Relaxed structures from a DFT study of an adlayer of CH2CHCHCH2 on Ru(10-11)

They can include metastable forms and reference structures, such as a clean host or a free molecule. Learned potentials proposed many of the starting structures, and made any amorphous part.

A slab (C12H18Ru56), relaxed in rev-vdW-DF2 with the first 28 atoms held:
86
Lattice="9.7555 0 0 -4.8777 9.4871 0 0 0 25" pbc="T T F"
Ru 3.493 0 6
Ru 8.371 1.355 6
Ru 3.493 2.711 6
Ru -1.385 4.066 6
Ru 3.493 5.421 6
Ru -1.385 6.777 6
Ru 3.493 8.132 6
Ru 0.866 0 6.343
Ru 5.743 1.355 6.343
Ru 0.866 2.711 6.343
Ru 5.744 4.066 6.343
Ru 0.866 5.421 6.343
Ru 5.744 6.777 6.343
Ru 0.866 8.132 6.343
Ru 7.241 0 8.058
Ru 2.363 1.355 8.058
Ru 7.241 2.711 8.058
Ru 2.363 4.066 8.058
Ru -2.515 5.421 8.058
Ru 2.363 6.777 8.058
Ru -2.515 8.132 8.058
Ru 4.614 0 8.401
Ru -0.264 1.355 8.401
Ru 4.614 2.711 8.401
Ru -0.264 4.066 8.401
Ru 4.614 5.421 8.401
Ru -0.264 6.777 8.401
Ru 4.614 8.132 8.401
Ru 1.216 0.024 10.139
Ru 6.096 1.37 10.149
Ru 6.099 4.066 10.11
Ru 6.107 6.777 10.125
Ru 1.23 2.713 10.164
Ru 1.222 5.423 10.155
Ru 1.221 8.136 10.164
Ru 8.352 0.005 10.48
Ru 3.467 1.365 10.504
Ru -1.396 2.729 10.496
Ru 3.472 4.096 10.468
Ru -1.4 5.433 10.496
Ru 3.468 6.773 10.477
Ru -1.405 8.12 10.468
Ru 4.999 0.023 12.118
Ru 5.049 2.705 12.128
Ru 5.034 8.127 12.09
Ru 0.165 1.344 12.168
Ru 0.165 4.069 12.167
Ru 5.079 5.421 12.202
Ru 0.175 6.808 12.239
Ru 2.39 5.459 12.433
Ru -2.505 6.78 12.405
Ru 2.417 8.169 12.44
Ru 7.238 1.33 12.55
Ru 7.297 4.045 12.518
Ru -2.502 9.456 12.541
Ru 2.427 2.721 12.557
H 0.03 3.725 14.1
C 3.934 4.893 14.062
H -0.108 1.243 14.2
C 8.519 1.351 14.208
C 3.779 3.437 14.174
C -1.098 3.887 14.182
C -0.983 7.368 14.151
C 5.192 5.545 14.348
C -1.381 8.777 14.326
C 7.667 0.177 14.365
C 7.937 2.658 14.449
H 4.72 2.867 14.36
H 3.022 5.481 14.395
C 0.369 6.911 14.376
H 3.338 8.693 14.425
H -1.783 6.645 14.455
C -2.764 9.055 14.631
C 2.56 2.87 14.688
H 5.133 6.566 14.738
H -0.603 9.472 14.682
H 5.968 4.94 14.834
H 0.508 5.918 14.812
H 1.068 7.649 14.786
H -1.286 4.722 14.867
H -3.399 8.192 14.855
H 6.845 0.246 15.089
H 1.843 3.569 15.137
H 1.848 0.441 15.223
H 2.652 1.935 15.235
H 7.096 2.704 15.153

A slab (C16H24Ru56), relaxed in rev-vdW-DF2 with the first 28 atoms held:
96
Lattice="9.7555 0 0 -4.8777 9.4871 0 0 0 25" pbc="T T F"
Ru 3.493 0 6
Ru 8.371 1.355 6
Ru 3.493 2.711 6
Ru -1.385 4.066 6
Ru 3.493 5.421 6
Ru -1.385 6.777 6
Ru 3.493 8.132 6
Ru 0.866 0 6.343
Ru 5.743 1.355 6.343
Ru 0.866 2.711 6.343
Ru 5.744 4.066 6.343
Ru 0.866 5.421 6.343
Ru 5.744 6.777 6.343
Ru 0.866 8.132 6.343
Ru 7.241 0 8.058
Ru 2.363 1.355 8.058
Ru 7.241 2.711 8.058
Ru 2.363 4.066 8.058
Ru -2.515 5.421 8.058
Ru 2.363 6.777 8.058
Ru -2.515 8.132 8.058
Ru 4.614 0 8.401
Ru -0.264 1.355 8.401
Ru 4.614 2.711 8.401
Ru -0.264 4.066 8.401
Ru 4.614 5.421 8.401
Ru -0.264 6.777 8.401
Ru 4.614 8.132 8.401
Ru 1.215 0.02 10.132
Ru 6.083 1.367 10.147
Ru 6.102 4.067 10.139
Ru 6.094 6.773 10.131
Ru 1.209 2.711 10.154
Ru 1.235 5.401 10.157
Ru 1.219 8.154 10.154
Ru 3.477 1.345 10.504
Ru 8.335 2.71 10.516
Ru 3.488 4.065 10.486
Ru -1.415 5.431 10.465
Ru 3.486 6.774 10.484
Ru -1.394 8.142 10.492
Ru 3.467 9.474 10.475
Ru 0.155 4.043 12.142
Ru 5.01 5.455 12.133
Ru 0.145 6.757 12.105
Ru 4.971 8.086 12.141
Ru 4.996 0.011 12.178
Ru 0.141 1.349 12.159
Ru 4.997 2.734 12.16
Ru 2.341 0.001 12.403
Ru 2.352 5.453 12.448
Ru 7.286 1.374 12.504
Ru 7.292 4.087 12.514
Ru -2.431 6.835 12.517
Ru 2.369 8.172 12.499
Ru 2.408 2.677 12.592
H 0.04 6.468 14.01
C 1.132 6.152 14.122
C 8.7 1.237 14.183
H -0.079 1.786 14.2
H -0.113 3.595 14.198
C -1.076 4.163 14.215
C 4.802 6.001 14.2
C 5.061 7.455 14.212
C 3.795 2.957 14.282
C 0.265 9.205 14.281
C -3.303 7.857 14.36
H 4.529 2.175 14.503
H 4.179 3.951 14.463
H 3.782 5.745 14.513
H -0.586 8.569 14.526
H -3.13 8.937 14.535
H 8.827 0.257 14.631
C 7.524 1.98 14.567
C 7.512 3.425 14.579
C 1.93 7.258 14.598
C 1.574 8.611 14.576
H -0.969 5.133 14.672
C -2.293 6.921 14.703
H 4.342 8.094 14.735
H 5.037 0.67 14.808
C 2.457 2.705 14.79
H 1.11 5.27 14.774
H 5.496 5.388 14.788
H 1.898 3.592 15.112
H 6.796 1.507 15.23
H 6.766 3.903 15.225
H -2.626 5.986 15.153
H 2.794 7.009 15.213
H -1.372 7.292 15.155
H 2.261 9.223 15.156
H 2.914 0.718 15.534
C 2.194 1.539 15.621
C 1.203 1.436 16.527
H 0.482 2.243 16.679
H 1.087 0.543 17.144

A slab (C16H24Ru56), relaxed in rev-vdW-DF2 with the first 28 atoms held:
96
Lattice="9.7555 0 0 -4.8777 9.4871 0 0 0 25" pbc="T T F"
Ru 3.493 0 6
Ru 8.371 1.355 6
Ru 3.493 2.711 6
Ru -1.385 4.066 6
Ru 3.493 5.421 6
Ru -1.385 6.777 6
Ru 3.493 8.132 6
Ru 0.866 0 6.343
Ru 5.743 1.355 6.343
Ru 0.866 2.711 6.343
Ru 5.744 4.066 6.343
Ru 0.866 5.421 6.343
Ru 5.744 6.777 6.343
Ru 0.866 8.132 6.343
Ru 7.241 0 8.058
Ru 2.363 1.355 8.058
Ru 7.241 2.711 8.058
Ru 2.363 4.066 8.058
Ru -2.515 5.421 8.058
Ru 2.363 6.777 8.058
Ru -2.515 8.132 8.058
Ru 4.614 0 8.401
Ru -0.264 1.355 8.401
Ru 4.614 2.711 8.401
Ru -0.264 4.066 8.401
Ru 4.614 5.421 8.401
Ru -0.264 6.777 8.401
Ru 4.614 8.132 8.401
Ru 1.221 0.043 10.147
Ru 6.082 4.064 10.139
Ru 1.215 5.404 10.138
Ru 6.103 6.772 10.125
Ru 1.219 8.156 10.148
Ru 6.082 1.358 10.154
Ru 1.209 2.711 10.152
Ru -1.409 5.437 10.45
Ru 3.486 1.34 10.503
Ru 8.332 2.713 10.503
Ru 3.473 4.059 10.511
Ru 3.479 6.774 10.485
Ru -1.391 8.161 10.499
Ru 3.477 9.481 10.475
Ru 0.122 4.068 12.113
Ru 0.126 6.761 12.1
Ru 5.009 8.145 12.113
Ru 0.166 1.388 12.161
Ru 4.998 2.719 12.158
Ru 5.017 5.431 12.153
Ru 0.161 9.465 12.192
Ru 2.335 5.441 12.447
Ru -2.533 6.759 12.402
Ru 7.302 1.39 12.517
Ru 7.28 4.072 12.501
Ru 2.423 8.151 12.462
Ru 2.397 2.738 12.604
Ru -2.497 9.469 12.565
H 4.862 3.107 14.11
C 1.102 6.053 14.13
H 0.078 6.543 14.065
C 5.782 6.513 14.079
C 8.65 1.448 14.239
H -0.182 2.069 14.23
C 3.873 2.562 14.197
H 4.939 5.746 14.153
C 5.248 7.883 14.227
C -1.36 4.379 14.348
C 0.654 8.992 14.275
H -0.365 3.906 14.385
C 2.137 6.976 14.526
H -0.146 8.308 14.532
C 1.954 8.383 14.55
C -3.585 8.961 14.528
H 3.983 1.575 14.633
C 7.412 2.094 14.583
C 7.276 3.543 14.612
C -2.202 8.755 14.632
H 8.82 0.481 14.692
C 2.796 3.382 14.681
H 2.983 4.462 14.65
H -1.363 5.39 14.749
H -1.824 7.734 14.745
H 4.268 7.99 14.686
H 5.394 0.457 14.794
H 0.978 5.168 14.751
H 6.525 6.171 14.821
H 0.905 0.393 14.959
H 2.999 6.566 15.061
H 2.672 8.945 15.146
H 3.243 0.004 15.197
H 6.724 1.542 15.229
H 6.43 3.956 15.172
C 1.915 2.974 15.78
H 0.978 3.535 15.885
H 3.099 1.473 16.734
C 2.165 2.036 16.71
H 1.441 1.822 17.497

A slab (C16H24Ru56), relaxed in rev-vdW-DF2 with the first 28 atoms held:
96
Lattice="9.7555 0 0 -4.8777 9.4871 0 0 0 25" pbc="T T F"
Ru 3.493 0 6
Ru 8.371 1.355 6
Ru 3.493 2.711 6
Ru -1.385 4.066 6
Ru 3.493 5.421 6
Ru -1.385 6.777 6
Ru 3.493 8.132 6
Ru 0.866 0 6.343
Ru 5.743 1.355 6.343
Ru 0.866 2.711 6.343
Ru 5.744 4.066 6.343
Ru 0.866 5.421 6.343
Ru 5.744 6.777 6.343
Ru 0.866 8.132 6.343
Ru 7.241 0 8.058
Ru 2.363 1.355 8.058
Ru 7.241 2.711 8.058
Ru 2.363 4.066 8.058
Ru -2.515 5.421 8.058
Ru 2.363 6.777 8.058
Ru -2.515 8.132 8.058
Ru 4.614 0 8.401
Ru -0.264 1.355 8.401
Ru 4.614 2.711 8.401
Ru -0.264 4.066 8.401
Ru 4.614 5.421 8.401
Ru -0.264 6.777 8.401
Ru 4.614 8.132 8.401
Ru 1.215 0.007 10.13
Ru 6.09 1.365 10.146
Ru 1.204 2.724 10.137
Ru 6.1 4.06 10.135
Ru 6.091 6.789 10.132
Ru 1.239 5.401 10.161
Ru 1.227 8.152 10.16
Ru 3.469 1.358 10.503
Ru 8.339 2.709 10.504
Ru 3.491 4.067 10.476
Ru -1.424 5.445 10.473
Ru 3.491 6.774 10.496
Ru -1.393 8.155 10.489
Ru 3.484 9.458 10.488
Ru 0.123 1.351 12.125
Ru 5.007 2.736 12.146
Ru 0.152 4.037 12.133
Ru 5.006 5.432 12.119
Ru 0.151 6.757 12.105
Ru 5.018 0.008 12.173
Ru 4.999 8.086 12.207
Ru 2.372 0.032 12.405
Ru 7.294 1.369 12.516
Ru 7.289 4.075 12.518
Ru 2.353 5.429 12.477
Ru -2.436 6.811 12.48
Ru 2.376 8.164 12.511
Ru 2.384 2.691 12.576
H -0.058 6.466 13.984
C 1.034 6.129 14.107
C 8.695 1.24 14.215
H -0.131 1.847 14.219
H -0.163 3.628 14.232
C -1.145 4.159 14.247
C 4.661 5.816 14.175
H 3.023 0.495 14.333
C 2.464 1.46 14.339
C 4.854 7.272 14.269
C 0.304 9.186 14.282
H 3.637 5.495 14.422
H 4.396 2.476 14.474
C -3.593 7.796 14.473
H -0.537 8.537 14.541
H 8.861 0.256 14.647
C 7.492 1.947 14.586
C 3.306 2.609 14.605
C 7.458 3.394 14.595
C -2.468 6.934 14.646
C 1.86 7.185 14.621
C 1.598 8.561 14.584
H -1.059 5.132 14.705
H 1.018 5.221 14.722
H 4.06 7.889 14.688
H 5.073 0.664 14.79
H 5.345 5.2 14.774
H -3.534 8.839 14.783
H 1.569 1.383 14.965
H -2.712 5.949 15.047
H -1.594 7.372 15.136
H 6.769 1.457 15.241
H 6.695 3.86 15.229
H 2.299 9.14 15.187
H 2.681 6.863 15.261
C 2.974 3.527 15.697
H 3.79 4.178 16.02
H 0.945 2.989 16.169
C 1.816 3.612 16.383
H 1.716 4.312 17.213

A slab (C16H24Ru56), relaxed in rev-vdW-DF2 with the first 28 atoms held:
96
Lattice="9.7555 0 0 -4.8777 9.4871 0 0 0 25" pbc="T T F"
Ru 3.493 0 6
Ru 8.371 1.355 6
Ru 3.493 2.711 6
Ru -1.385 4.066 6
Ru 3.493 5.421 6
Ru -1.385 6.777 6
Ru 3.493 8.132 6
Ru 0.866 0 6.343
Ru 5.743 1.355 6.343
Ru 0.866 2.711 6.343
Ru 5.744 4.066 6.343
Ru 0.866 5.421 6.343
Ru 5.744 6.777 6.343
Ru 0.866 8.132 6.343
Ru 7.241 0 8.058
Ru 2.363 1.355 8.058
Ru 7.241 2.711 8.058
Ru 2.363 4.066 8.058
Ru -2.515 5.421 8.058
Ru 2.363 6.777 8.058
Ru -2.515 8.132 8.058
Ru 4.614 0 8.401
Ru -0.264 1.355 8.401
Ru 4.614 2.711 8.401
Ru -0.264 4.066 8.401
Ru 4.614 5.421 8.401
Ru -0.264 6.777 8.401
Ru 4.614 8.132 8.401
Ru 1.216 0.023 10.128
Ru 1.203 2.71 10.139
Ru 6.092 4.069 10.141
Ru 1.228 5.403 10.147
Ru 6.094 6.776 10.135
Ru 1.223 8.153 10.149
Ru 6.089 1.369 10.158
Ru 3.488 1.337 10.488
Ru 8.33 2.715 10.513
Ru 3.479 4.053 10.506
Ru -1.418 5.433 10.466
Ru 3.491 6.767 10.488
Ru -1.39 8.142 10.49
Ru 3.471 9.47 10.477
Ru 0.126 4.054 12.129
Ru 5.011 5.448 12.15
Ru 0.142 6.763 12.096
Ru 4.986 8.089 12.149
Ru 5.019 -0.001 12.169
Ru 0.171 1.36 12.156
Ru 4.998 2.725 12.176
Ru 2.35 0.012 12.397
Ru 2.34 5.451 12.438
Ru 7.313 1.363 12.509
Ru 7.274 4.079 12.517
Ru -2.425 6.848 12.528
Ru 2.389 8.156 12.486
Ru 2.385 2.729 12.581
H 0.013 6.542 13.989
H -0.099 3.617 14.145
C 1.083 6.144 14.098
C 8.771 1.228 14.169
H -0.028 1.813 14.18
C 3.753 2.507 14.226
H 4.736 3.06 14.235
C -1.081 4.162 14.175
C 4.89 5.915 14.235
C 5.093 7.381 14.228
C 0.42 9.212 14.27
C -3.296 7.858 14.388
H 8.928 0.248 14.612
H 3.834 1.488 14.588
C 7.589 1.945 14.579
C 7.543 3.388 14.577
H -0.985 5.127 14.643
H 3.895 5.613 14.574
C 1.957 7.174 14.594
C 1.693 8.548 14.574
H -0.477 8.664 14.577
H -3.161 8.948 14.557
H 5.296 0.711 14.733
H 0.998 5.249 14.715
C -2.242 6.968 14.717
H 4.325 7.998 14.707
C 2.615 3.214 14.754
H 5.625 5.331 14.798
H 2.711 4.285 14.931
H -2.53 6.027 15.184
H 2.803 6.854 15.201
H -1.334 7.389 15.151
H 2.411 9.123 15.158
H 6.898 1.457 15.269
H 6.812 3.851 15.251
H 1.738 1.434 15.637
C 1.741 2.53 15.694
C 0.972 3.125 16.627
H 0.954 4.212 16.748
H 0.342 2.543 17.3
